Relaxed crystal structures

ScHO (R-3m), relaxed in r2SCAN:
{"group": "R-3m", "cell": {"a": 3.493, "c": 17.183}, "sites": [["Sc", "6c", 0, 0, 0.2452], ["O", "6c", 0, 0, 0.1171], ["H", "6c", 0, 0, 0.366]]}

KScH2O (P4/mmm), relaxed in r2SCAN:
{"group": "P4/mmm", "cell": {"a": 4.128, "c": 4.006}, "sites": [["K", "1d", 0.5, 0.5, 0.5], ["Sc", "1a", 0, 0, 0], ["O", "1b", 0, 0, 0.5], ["H", "2f", 0, 0.5, 0]]}

ScHO (I41md), relaxed in r2SCAN:
{"group": "I4_1md", "cell": {"a": 3.841, "c": 10.68}, "sites": [["Sc", "4a", 0, 0, 0], ["O", "4a", 0, 0, 0.1881], ["H", "4a", 0, 0, 0.7935]]}

SrScHO2 (P4/mmm), relaxed in r2SCAN:
{"group": "P4/mmm", "cell": {"a": 4.116, "c": 3.835}, "sites": [["Sr", "1d", 0.5, 0.5, 0.5], ["Sc", "1a", 0, 0, 0], ["H", "1b", 0, 0, 0.5], ["O", "2f", 0, 0.5, 0]]}

RbScH2O (P4/mmm), relaxed in r2SCAN:
{"group": "P4/mmm", "cell": {"a": 4.257, "c": 4.011}, "sites": [["Rb", "1d", 0.5, 0.5, 0.5], ["Sc", "1a", 0, 0, 0], ["O", "1b", 0, 0, 0.5], ["H", "2f", 0, 0.5, 0]]}

LiScH2O (P-6m2), relaxed in r2SCAN:
{"group": "P-6m2", "cell": {"a": 3.57, "c": 4.099}, "sites": [["Li", "1a", 0, 0, 0], ["Sc", "1d", "1/3", "2/3", 0.5], ["O", "1c", "1/3", "2/3", 0], ["H", "1b", 0, 0, 0.5], ["H", "1f", "2/3", "1/3", 0.5]]}

LiSc2H3O2 (R3m), relaxed in r2SCAN:
{"group": "R3m", "cell": {"a": 3.5, "c": 20.913}, "sites": [["Sc", "3a", 0, 0, 0], ["O", "3a", 0, 0, 0.0969], ["Sc", "3a", 0, 0, 0.1965], ["H", "3a", 0, 0, 0.3155], ["H", "3a", 0, 0, 0.503], ["H", "3a", 0, 0, 0.6764], ["Li", "3a", 0, 0, 0.7654], ["O", "3a", 0, 0, 0.9008]]}
